Relaxed structures from a DFT study of a C dangling bond (backed by three Si) near the interface of SiO2 on 4H-SiC(11-20)

They can include metastable forms and reference structures, such as a clean host or a free molecule. Learned potentials proposed many of the starting structures, and made any amorphous part.

A periodic cell (C80H3O57Si106, net moment 1 μB), relaxed in HSE06:
246
Lattice="10.6618 0 0 0 10.0772 0 0.455 0.5969 26.1351" pbc="T T T"
C 8.103 2.114 0.544
Si 2.799 0.15 0.634
C 2.826 2.074 0.597
C 6.415 9.519 0.621
Si 8.117 0.209 0.731
Si 4.571 5.187 0.738
C 4.55 7.075 0.669
Si 6.342 7.619 0.676
Si 1.024 2.634 0.78
Si 6.33 2.725 0.785
C 0.934 4.53 0.795
C 6.335 4.595 0.839
Si 9.922 5.351 0.805
C 10.05 7.22 0.754
C 1.078 9.512 0.761
Si 1.174 7.669 0.904
Si 5.448 0.146 2.169
Si 0.126 0.169 2.233
Si 3.697 2.665 2.195
Si 9.02 2.727 2.15
C 7.271 7.106 2.233
Si 9.047 7.77 2.245
C 3.673 9.614 2.204
C 9.015 9.657 2.241
C 5.46 2.034 2.269
C 0.119 2.053 2.271
C 3.684 4.549 2.254
C 9.027 4.618 2.284
Si 1.912 5.159 2.301
Si 7.251 5.223 2.325
Si 3.719 7.711 2.259
C 1.985 7.03 2.384
C 2.792 2.057 3.746
C 8.132 2.086 3.728
C 6.356 9.614 3.731
Si 2.8 0.165 3.754
Si 8.126 0.194 3.766
Si 1.012 2.678 3.801
Si 6.35 2.68 3.79
C 1.017 4.559 3.828
C 6.349 4.57 3.824
Si 4.578 5.198 3.791
Si 9.912 5.212 3.817
C 4.613 7.097 3.782
C 9.917 7.113 3.792
Si 1.036 7.718 3.832
Si 6.38 7.731 3.773
C 1.028 9.607 3.771
Si 0.133 0.167 5.312
Si 5.463 0.166 5.287
C 0.127 2.057 5.33
C 5.462 2.058 5.32
Si 3.684 2.682 5.296
Si 9.016 2.692 5.297
C 3.688 4.572 5.324
C 9.019 4.579 5.338
Si 1.915 5.202 5.345
Si 7.244 5.207 5.343
C 7.255 7.103 5.315
Si 3.7 7.722 5.313
Si 9.025 7.733 5.321
C 3.689 9.611 5.295
C 9.014 9.623 5.303
C 1.924 7.097 5.354
Si 2.798 0.166 6.837
Si 8.127 0.172 6.839
C 2.794 2.061 6.835
C 8.124 2.066 6.838
C 4.587 7.099 6.844
Si 6.36 7.727 6.846
C 6.351 9.615 6.831
Si 1.017 2.685 6.865
Si 6.348 2.686 6.857
C 1.023 4.573 6.876
C 6.353 4.575 6.87
Si 4.58 5.205 6.858
Si 9.912 5.209 6.865
C 9.916 7.105 6.856
Si 1.03 7.726 6.872
C 1.021 9.615 6.851
C 5.457 2.062 8.392
C 10.787 2.065 8.406
Si 3.68 2.685 8.374
Si 9.012 2.69 8.383
C 3.69 4.573 8.392
C 9.021 4.578 8.393
Si 1.916 5.206 8.406
Si 7.247 5.208 8.398
C 1.921 7.102 8.401
C 7.252 7.103 8.38
Si 3.696 7.724 8.376
Si 9.026 7.729 8.387
C 3.684 9.612 8.375
C 9.014 9.618 8.374
Si 5.459 10.245 8.374
Si 10.79 10.248 8.389
C 2.785 2.058 9.901
C 8.117 2.066 9.919
Si 1.012 2.689 9.95
Si 6.342 2.688 9.934
C 1.029 4.576 9.943
C 6.36 4.577 9.933
Si 4.585 5.204 9.925
Si 9.917 5.209 9.921
C 4.593 7.097 9.899
C 9.924 7.104 9.918
Si 1.033 7.73 9.932
Si 6.367 7.728 9.912
C 1.013 9.621 9.929
C 6.346 9.618 9.911
Si 2.79 10.242 9.913
Si 8.121 10.249 9.905
Si 3.666 2.681 11.43
C 7.282 7.105 11.439
Si 3.705 7.713 11.426
C 3.679 9.603 11.447
C 9.007 9.624 11.434
Si 5.44 10.253 11.445
C 5.442 2.067 11.475
C 10.77 2.08 11.509
Si 9.001 2.691 11.456
C 3.696 4.564 11.459
C 9.033 4.578 11.451
Si 1.93 5.21 11.476
Si 7.257 5.209 11.462
C 1.931 7.104 11.459
Si 9.052 7.736 11.455
Si 10.782 10.259 11.471
C 2.733 2.036 12.907
C 4.651 7.038 12.896
Si 6.385 7.741 12.948
C 8.079 2.05 12.986
Si 6.325 2.69 13.03
C 1.081 4.62 13.047
C 6.377 4.572 13.013
Si 4.597 5.161 13.001
Si 9.95 5.225 12.964
C 9.958 7.107 12.994
Si 1.076 7.746 13.01
C 1.007 9.623 13.003
C 6.298 9.631 12.976
Si 2.772 10.234 12.982
Si 8.068 10.237 12.963
Si 1.015 2.723 13.059
C 9.049 9.507 14.322
Si 3.568 2.598 14.427
Si 8.971 2.724 14.438
Si 3.862 7.689 14.394
C 9.033 4.607 14.47
Si 7.282 5.3 14.491
C 2.079 7.211 14.53
C 7.258 7.159 14.497
Si 9.015 7.685 14.525
C 3.718 9.53 14.481
Si 10.704 10.226 14.512
C 5.355 2.047 14.557
C 10.719 2.042 14.59
C 3.723 4.501 14.583
Si 1.992 5.33 14.593
Si 5.451 10.228 14.57
H 2.874 2.088 15.626
O 4.764 7.284 15.73
O 0.96 5.063 15.818
O 9.697 6.917 15.846
O 3.048 9.492 15.781
O 6.222 9.477 15.811
O 5.471 2.694 15.853
O 6.429 5.008 15.851
Si 10.015 5.309 15.904
O 0.55 9.465 15.86
O 8.453 2.336 15.958
O 0.332 2.442 15.974
Si 4.987 4.28 15.982
Si 6.302 7.837 15.966
Si 1.782 8.416 15.954
Si 9.682 2.808 16.933
O 9.6 4.426 17.207
O 1.666 7.63 17.348
O 4.359 4.598 17.421
O 6.936 7.507 17.425
O 9.692 2.081 18.337
Si 1.718 7.807 18.949
Si 7.155 8.13 18.917
Si 4.543 4.283 18.985
O 8.594 8.88 18.989
O 3.289 8.056 19.235
O 5.843 9.053 19.154
O 3.991 2.821 19.297
O 0.611 8.922 19.349
O 6.103 4.33 19.371
O 3.717 10.446 19.633
O 1.387 6.485 19.831
Si 9.319 2.13 19.904
O 3.727 5.332 19.873
Si 4.398 9.033 19.868
Si 9.823 9.222 20.006
O 7.772 2.479 20.135
O 7.188 7.083 20.139
Si 3.305 1.754 20.262
O 1.716 1.998 20.273
O 9.679 0.677 20.456
Si 6.875 3.707 20.649
O 10.174 3.215 20.733
Si 2.457 5.718 20.784
Si 0.992 2.994 21.317
O 7.732 4.88 21.332
O 1.745 4.416 21.399
O 9.73 8.433 21.404
O 4.586 8.661 21.426
Si 7.171 6.365 21.586
O 3.732 1.794 21.815
O 5.826 3.24 21.761
O 3.018 6.62 22.011
O 5.656 6.377 22.165
Si 4.402 7.376 22.39
Si 5.012 2.217 22.683
O 8.108 7.02 22.725
O 1.013 2.326 22.799
Si 8.99 8.366 22.829
O 5.91 0.937 23.017
O 7.995 9.588 23.156
O 4.391 7.886 23.918
Si 7.2 0.669 23.95
O 8.088 2.026 23.964
O 4.54 2.916 24.047
O 10.129 8.282 23.982
O 10.044 3.775 24.08
Si 0.862 3.141 24.183
O 2.227 4.024 24.368
O 7.597 4.557 24.467
Si 8.651 3.304 24.779
Si 3.643 3.666 25.14
Si 3.957 8.344 25.392
Si 10.301 8.975 25.423
O 6.485 10.472 25.406
Si 7.77 5.787 25.535
O 7.448 7.406 25.488
O 3.87 9.98 25.5
O 9.149 10.107 25.549
O 0.768 2.45 25.648
O 4.32 5.09 25.557
O 0.965 9.949 25.555
O 9.377 5.642 25.709
O 2.471 7.74 25.723
H 6.015 2.888 25.754
H 1.913 5.526 26.059

A periodic cell (C80H3O57Si106, charge -1), relaxed in HSE06:
246
Lattice="10.6618 0 0 0 10.0772 0 0.455 0.5969 26.1351" pbc="T T T"
C 8.104 2.113 0.543
Si 2.799 0.148 0.636
C 2.826 2.072 0.597
C 6.415 9.517 0.621
Si 8.117 0.207 0.733
Si 4.572 5.185 0.74
C 4.55 7.073 0.667
Si 6.343 7.618 0.678
Si 1.024 2.632 0.781
Si 6.331 2.723 0.787
C 0.935 4.528 0.794
C 6.337 4.593 0.838
Si 9.922 5.35 0.807
C 10.05 7.219 0.752
C 1.078 9.511 0.76
Si 1.174 7.667 0.905
Si 5.449 0.144 2.172
Si 0.126 0.167 2.235
Si 3.697 2.663 2.197
Si 9.02 2.725 2.153
C 7.271 7.105 2.232
Si 9.047 7.768 2.247
C 3.674 9.612 2.203
C 9.015 9.655 2.24
C 5.46 2.032 2.267
C 0.119 2.051 2.269
C 3.684 4.547 2.253
C 9.027 4.617 2.283
Si 1.912 5.158 2.304
Si 7.251 5.221 2.327
Si 3.72 7.708 2.26
C 1.985 7.028 2.383
C 2.792 2.055 3.745
C 8.132 2.085 3.726
C 6.356 9.613 3.729
Si 2.8 0.163 3.758
Si 8.127 0.192 3.769
Si 1.011 2.676 3.804
Si 6.35 2.678 3.793
C 1.017 4.558 3.827
C 6.349 4.568 3.823
Si 4.579 5.196 3.794
Si 9.912 5.21 3.82
C 4.614 7.095 3.78
C 9.917 7.111 3.789
Si 1.037 7.716 3.835
Si 6.381 7.729 3.776
C 1.028 9.606 3.769
Si 0.133 0.164 5.316
Si 5.463 0.163 5.292
C 0.126 2.055 5.328
C 5.461 2.056 5.318
Si 3.683 2.679 5.301
Si 9.016 2.69 5.301
C 3.688 4.57 5.322
C 9.019 4.577 5.336
Si 1.914 5.2 5.349
Si 7.243 5.205 5.347
C 7.255 7.101 5.313
Si 3.701 7.72 5.316
Si 9.026 7.731 5.325
C 3.688 9.609 5.294
C 9.013 9.622 5.299
C 1.924 7.095 5.351
Si 2.798 0.164 6.843
Si 8.127 0.17 6.844
C 2.793 2.058 6.833
C 8.124 2.064 6.835
C 4.587 7.097 6.842
C 1.021 9.613 6.849
C 6.351 9.613 6.829
Si 1.016 2.682 6.871
Si 6.348 2.683 6.862
C 1.023 4.571 6.873
C 6.353 4.573 6.868
Si 4.58 5.203 6.862
Si 9.911 5.207 6.87
C 9.916 7.103 6.853
Si 1.03 7.724 6.876
Si 6.361 7.725 6.851
C 5.456 2.061 8.39
C 10.786 2.062 8.403
Si 3.679 2.682 8.38
Si 9.011 2.687 8.39
C 3.69 4.571 8.389
C 9.021 4.576 8.39
Si 1.915 5.204 8.411
Si 7.248 5.207 8.403
C 1.921 7.1 8.397
C 7.253 7.101 8.377
Si 3.696 7.722 8.381
Si 9.027 7.729 8.393
C 3.684 9.61 8.373
C 9.013 9.617 8.368
Si 5.46 10.243 8.381
Si 10.789 10.245 8.396
C 2.784 2.055 9.898
C 8.116 2.063 9.915
Si 6.344 2.684 9.94
C 1.028 4.573 9.94
C 6.36 4.574 9.931
Si 4.586 5.202 9.93
Si 9.916 5.209 9.928
C 4.594 7.095 9.895
C 9.923 7.103 9.916
Si 1.031 7.729 9.936
Si 6.369 7.727 9.919
C 1.013 9.619 9.926
C 6.346 9.616 9.908
Si 2.789 10.238 9.921
Si 8.125 10.244 9.918
Si 1.009 2.684 9.958
Si 3.666 2.676 11.435
C 9.033 4.574 11.447
C 7.284 7.104 11.436
Si 3.704 7.713 11.428
C 3.682 9.602 11.446
C 8.999 9.628 11.43
C 5.442 2.065 11.473
C 10.769 2.076 11.506
Si 8.998 2.684 11.466
C 3.695 4.559 11.455
Si 1.928 5.208 11.479
Si 7.26 5.208 11.466
C 1.932 7.101 11.453
Si 9.056 7.745 11.469
Si 5.448 10.248 11.456
Si 10.773 10.249 11.483
C 2.73 2.031 12.905
C 4.653 7.034 12.886
C 8.081 2.046 12.983
Si 6.336 2.683 13.031
C 1.081 4.613 13.041
C 6.378 4.569 13.011
Si 4.601 5.16 12.998
Si 9.951 5.234 12.964
C 9.957 7.102 12.995
Si 6.389 7.746 12.952
Si 1.064 7.753 13.006
C 1.004 9.623 13.005
C 6.306 9.629 12.977
Si 2.758 10.225 12.987
Si 8.107 10.208 13.036
Si 1.006 2.713 13.067
Si 3.568 2.592 14.422
Si 8.963 2.719 14.441
Si 3.865 7.684 14.387
C 8.971 9.561 14.442
C 9.035 4.61 14.463
Si 7.294 5.313 14.485
C 2.083 7.209 14.516
C 7.26 7.164 14.49
Si 9.011 7.781 14.524
C 3.723 9.526 14.473
Si 10.613 10.2 14.515
C 5.354 2.042 14.554
C 10.706 2.034 14.585
C 3.723 4.498 14.576
Si 1.99 5.332 14.582
Si 5.457 10.221 14.568
H 2.872 2.086 15.621
O 4.765 7.256 15.718
O 6.435 5.004 15.844
O 0.958 5.072 15.807
O 9.695 6.939 15.831
O 0.575 9.471 15.846
O 3.076 9.471 15.787
O 6.154 9.471 15.847
O 5.464 2.692 15.853
Si 10.011 5.34 15.886
Si 1.786 8.421 15.932
O 0.327 2.441 15.973
O 8.435 2.395 15.975
Si 4.993 4.282 15.965
Si 6.299 7.838 15.951
Si 9.685 2.841 16.919
O 9.618 4.459 17.205
O 1.681 7.632 17.337
O 4.368 4.595 17.415
O 6.917 7.501 17.427
O 9.698 2.122 18.337
Si 1.724 7.801 18.929
Si 7.151 8.134 18.9
Si 4.552 4.273 18.971
O 8.594 8.877 18.99
O 3.298 8.034 19.244
O 5.847 9.066 19.165
O 4.027 2.8 19.288
O 0.621 8.916 19.348
O 6.107 4.337 19.378
O 3.687 10.431 19.636
O 1.39 6.48 19.819
Si 9.324 2.139 19.893
O 3.721 5.3 19.875
Si 4.397 9.029 19.862
Si 9.83 9.225 19.99
O 7.183 7.091 20.134
O 7.775 2.478 20.15
Si 3.311 1.754 20.251
O 1.726 2.027 20.265
O 9.691 0.682 20.436
O 10.17 3.215 20.749
Si 6.88 3.712 20.651
Si 2.456 5.717 20.775
Si 0.992 3.005 21.317
O 7.735 4.887 21.334
O 1.731 4.433 21.416
O 9.737 8.448 21.4
O 4.587 8.667 21.428
Si 7.172 6.374 21.575
O 3.74 1.794 21.806
O 5.834 3.247 21.771
O 3.022 6.62 22.001
O 5.66 6.383 22.166
Si 4.403 7.38 22.383
Si 5.014 2.219 22.679
O 8.111 7.029 22.716
O 1.022 2.326 22.799
Si 8.994 8.373 22.819
O 5.911 0.939 23.018
O 7.997 9.592 23.155
Si 7.201 0.67 23.95
O 4.387 7.884 23.916
O 8.089 2.027 23.966
O 4.534 2.911 24.046
O 10.129 8.285 23.979
O 10.046 3.773 24.081
Si 0.865 3.14 24.181
O 2.228 4.027 24.37
O 7.6 4.557 24.467
Si 8.652 3.304 24.781
Si 3.643 3.663 25.142
Si 3.957 8.342 25.391
Si 10.301 8.974 25.422
O 6.486 10.472 25.405
Si 7.771 5.786 25.536
O 7.448 7.404 25.487
O 3.87 9.978 25.499
O 9.149 10.107 25.549
O 0.771 2.449 25.646
O 4.324 5.086 25.556
O 0.965 9.949 25.553
O 9.379 5.643 25.708
O 2.47 7.739 25.721
H 6.017 2.889 25.752
H 1.914 5.525 26.06

A periodic cell (C80H3O57Si106, charge +1), relaxed in HSE06:
246
Lattice="10.6618 0 0 0 10.0772 0 0.455 0.5969 26.1351" pbc="T T T"
C 8.104 2.114 0.543
Si 2.8 0.153 0.631
C 2.827 2.076 0.596
C 6.416 9.52 0.62
Si 8.117 0.211 0.728
Si 4.572 5.188 0.735
C 4.55 7.076 0.669
Si 6.343 7.621 0.673
Si 1.025 2.636 0.777
Si 6.331 2.726 0.782
C 0.935 4.531 0.794
C 6.336 4.596 0.838
Si 9.923 5.353 0.802
C 10.051 7.221 0.755
C 1.079 9.514 0.76
Si 1.176 7.67 0.902
Si 9.021 2.728 2.145
Si 5.449 0.148 2.165
Si 0.127 0.171 2.229
Si 3.698 2.666 2.191
C 7.272 7.108 2.233
Si 9.047 7.772 2.242
C 3.674 9.616 2.204
C 9.015 9.658 2.242
C 5.461 2.035 2.269
C 0.12 2.055 2.271
C 3.685 4.55 2.253
C 9.028 4.619 2.283
Si 1.913 5.161 2.297
Si 7.252 5.225 2.32
Si 3.72 7.712 2.255
C 1.986 7.031 2.385
Si 2.801 0.167 3.75
C 2.794 2.059 3.747
C 8.133 2.088 3.729
C 6.357 9.616 3.731
Si 8.127 0.196 3.762
Si 1.013 2.68 3.797
Si 6.351 2.682 3.786
C 1.018 4.561 3.828
C 6.35 4.572 3.824
Si 4.579 5.199 3.786
Si 9.913 5.213 3.812
C 4.614 7.099 3.783
C 9.918 7.114 3.792
Si 1.037 7.72 3.828
Si 6.381 7.732 3.768
C 1.028 9.609 3.771
Si 0.134 0.169 5.306
Si 5.464 0.168 5.281
C 0.128 2.059 5.331
C 5.463 2.06 5.321
Si 3.685 2.684 5.29
Si 9.018 2.694 5.29
C 3.689 4.574 5.324
C 9.02 4.58 5.338
Si 1.916 5.204 5.34
Si 7.245 5.209 5.337
C 7.256 7.105 5.316
Si 3.701 7.724 5.307
Si 9.025 7.734 5.316
C 3.69 9.613 5.296
C 9.015 9.625 5.306
C 1.925 7.099 5.355
Si 2.799 0.169 6.83
Si 8.126 0.175 6.833
C 2.795 2.063 6.836
C 8.126 2.067 6.84
C 4.588 7.101 6.846
Si 6.361 7.728 6.839
C 6.352 9.617 6.833
Si 1.019 2.687 6.858
Si 6.349 2.688 6.85
C 1.024 4.575 6.877
C 6.354 4.577 6.871
Si 4.581 5.207 6.851
Si 9.913 5.21 6.859
C 9.917 7.107 6.857
Si 1.031 7.728 6.867
C 1.022 9.616 6.852
C 5.458 2.065 8.394
C 10.788 2.067 8.407
Si 3.681 2.688 8.368
Si 9.014 2.693 8.375
C 3.691 4.576 8.393
C 9.022 4.58 8.395
Si 1.918 5.208 8.399
Si 7.247 5.21 8.391
C 1.923 7.104 8.403
C 7.253 7.105 8.382
Si 3.698 7.726 8.371
Si 9.026 7.728 8.379
C 3.686 9.614 8.375
C 9.018 9.618 8.381
Si 5.459 10.249 8.365
Si 10.794 10.252 8.381
C 2.787 2.06 9.903
C 8.118 2.07 9.922
Si 1.016 2.692 9.94
Si 6.341 2.692 9.928
C 1.03 4.579 9.945
C 6.36 4.579 9.935
Si 4.584 5.206 9.921
Si 9.92 5.208 9.914
C 4.594 7.1 9.902
C 9.927 7.103 9.917
Si 1.036 7.73 9.926
Si 6.367 7.728 9.905
C 1.017 9.623 9.927
C 6.345 9.62 9.913
Si 2.794 10.246 9.903
Si 8.113 10.259 9.892
Si 3.667 2.687 11.426
Si 9.004 2.696 11.449
C 7.282 7.107 11.442
Si 3.71 7.713 11.425
Si 9.049 7.727 11.439
C 3.678 9.604 11.448
C 9.025 9.614 11.432
Si 5.436 10.258 11.435
C 5.442 2.07 11.477
C 10.772 2.083 11.512
C 3.697 4.567 11.462
C 9.033 4.584 11.455
Si 1.931 5.21 11.472
Si 7.253 5.208 11.458
C 1.933 7.105 11.461
Si 10.796 10.267 11.456
C 2.736 2.042 12.911
C 4.652 7.041 12.905
Si 6.384 7.737 12.947
Si 8.035 10.257 12.921
C 8.079 2.052 12.988
Si 6.315 2.694 13.03
C 6.377 4.574 13.016
Si 4.594 5.162 13.004
Si 9.946 5.212 12.968
C 9.964 7.123 12.987
Si 1.093 7.74 13.012
C 1.014 9.618 12.991
C 6.292 9.63 12.978
Si 2.791 10.246 12.978
Si 1.019 2.727 13.053
C 1.08 4.627 13.053
C 9.126 9.443 14.175
Si 3.569 2.605 14.435
Si 8.966 2.721 14.443
Si 3.863 7.691 14.402
C 9.032 4.604 14.478
Si 7.273 5.29 14.499
C 2.077 7.211 14.54
C 7.255 7.157 14.505
Si 9.011 7.622 14.539
C 3.711 9.533 14.489
Si 10.756 10.235 14.507
C 10.719 2.045 14.598
C 5.356 2.05 14.562
C 3.725 4.504 14.589
Si 1.998 5.328 14.603
Si 5.449 10.235 14.578
H 2.875 2.091 15.631
O 4.765 7.304 15.741
O 0.964 5.048 15.825
O 3.009 9.516 15.768
O 6.259 9.482 15.794
O 5.474 2.695 15.856
O 6.424 5.01 15.858
Si 10.023 5.284 15.92
O 9.709 6.901 15.852
O 0.513 9.445 15.858
O 8.459 2.303 15.955
O 0.33 2.432 15.973
Si 4.982 4.28 16
Si 6.304 7.839 15.985
Si 1.771 8.409 15.969
Si 9.677 2.78 16.949
O 9.594 4.4 17.21
O 4.349 4.601 17.427
O 6.954 7.507 17.426
O 1.65 7.628 17.356
O 9.691 2.048 18.342
Si 7.16 8.125 18.933
Si 4.535 4.29 19
Si 1.712 7.812 18.965
O 8.596 8.88 18.99
O 5.841 9.039 19.142
O 3.282 8.076 19.223
O 3.957 2.84 19.305
O 0.604 8.928 19.348
O 6.099 4.322 19.364
O 3.748 10.461 19.624
O 1.387 6.488 19.839
Si 9.316 2.12 19.917
O 3.734 5.361 19.872
Si 4.399 9.036 19.869
Si 9.819 9.217 20.02
O 7.769 2.479 20.123
O 7.194 7.074 20.144
Si 3.301 1.752 20.27
O 1.707 1.972 20.278
O 9.669 0.67 20.474
Si 6.87 3.702 20.648
O 10.178 3.213 20.723
Si 2.459 5.717 20.792
Si 0.994 2.983 21.317
O 7.728 4.872 21.332
O 1.758 4.401 21.383
O 9.726 8.417 21.407
O 4.583 8.655 21.422
Si 7.17 6.357 21.595
O 5.816 3.23 21.75
O 3.726 1.789 21.821
O 3.013 6.619 22.019
O 5.652 6.373 22.163
Si 4.401 7.374 22.393
Si 5.01 2.211 22.685
O 8.106 7.012 22.733
O 1.009 2.323 22.8
Si 8.988 8.358 22.836
O 5.91 0.933 23.014
O 7.995 9.583 23.155
Si 7.2 0.666 23.948
O 4.395 7.888 23.919
O 8.088 2.024 23.962
O 4.544 2.917 24.047
O 10.13 8.278 23.984
O 10.043 3.776 24.079
Si 0.86 3.14 24.183
O 2.227 4.022 24.365
O 7.595 4.556 24.466
Si 8.65 3.303 24.775
Si 3.643 3.667 25.137
Si 3.958 8.346 25.391
Si 10.303 8.976 25.422
O 6.486 10.472 25.406
Si 7.771 5.788 25.532
O 7.449 7.407 25.487
O 3.872 9.982 25.499
O 9.15 10.107 25.549
O 0.767 2.451 25.65
O 4.32 5.091 25.555
O 0.967 9.95 25.555
O 9.377 5.643 25.708
O 2.473 7.74 25.723
H 6.014 2.885 25.754
H 1.915 5.527 26.057
